Relaxed point defects in NiPdSi2 (P21/m)

Each is one defect in a periodic cell, named by the atoms that it adds and removes. Nearby atoms may have rearranged, and its site needn't be the most stable one. Unless it was free, the lattice is the bulk crystal's, which may come from another functional.

One interstitial Li atom (LiNi16Pd16Si32), relaxed in r2SCAN with the lattice free:
65
Lattice="-5.3096 -6.7932 -5.9654 5.3095 -6.7932 5.9654 -5.4092 6.7933 5.9496" pbc="T T T"
Ni -5.302 -5.914 -4.119
Si -3.723 -7.644 -3.501
Si -3.734 -4.231 -3.407
Ni -5.39 -4.193 -1.875
Pd -2.7 -7.644 -1.183
Pd -2.669 -4.267 -1.182
Si -4.484 -5.918 -0.588
Si -4.452 -2.51 -0.508
Si -6.198 -4.2 0.422
Si -6.265 -0.851 0.365
Si -0.871 -10.961 0.535
Si -0.871 -4.327 0.535
Si -0.895 -0.851 0.538
Si -0.943 -7.644 0.573
Pd -8.046 -2.6 1.143
Pd -8.046 0.898 1.143
Pd -2.707 -9.368 1.197
Pd -2.707 -5.921 1.197
Pd -2.682 -2.612 1.174
Pd -2.682 0.91 1.174
Ni -5.323 -5.988 1.6
Ni 0.007 -2.581 1.847
Ni -5.343 -2.414 1.789
Ni -5.343 0.712 1.789
Ni -0.002 -9.326 1.959
Ni -0.002 -5.963 1.959
Si -3.903 -7.644 2.538
Si 1.513 -7.644 2.543
Si -4.012 -4.254 2.512
Si -3.745 -0.851 2.518
Si -4.012 2.552 2.512
Si 1.576 -4.264 2.558
Si -1.696 -9.333 3.444
Si -1.696 -5.955 3.444
Si -1.632 -2.581 3.415
Si -7.002 -2.493 3.382
Si -7.002 0.791 3.382
Si -1.632 0.879 3.415
Si -6.54 4.027 3.588
Ni -0.074 -0.851 3.967
Ni -0.105 -7.644 4.101
Ni -0.08 -4.302 4.091
Ni -5.42 -0.851 4.156
Ni -5.407 -3.899 4.285
Ni -5.407 2.197 4.285
Pd -2.79 -7.644 4.779
Pd 2.664 -7.644 4.778
Pd -2.751 -4.251 4.765
Pd 2.64 -4.228 4.783
Pd -2.731 -0.851 4.775
Pd -2.751 2.549 4.765
Si 0.826 -2.577 5.378
Si 0.857 -5.985 5.457
Si -4.594 -5.832 5.488
Si -4.594 4.13 5.488
Si -4.516 -2.402 5.68
Si -4.516 0.7 5.68
Si -0.817 -0.851 6.164
Si -0.888 -4.295 6.388
Pd -2.691 -2.608 7.168
Pd -2.691 0.906 7.168
Ni -0.013 -2.507 7.565
Li -1.511 -0.851 8.392
Si -1.23 1.064 9.554
Ni -0.106 -0.851 10.297
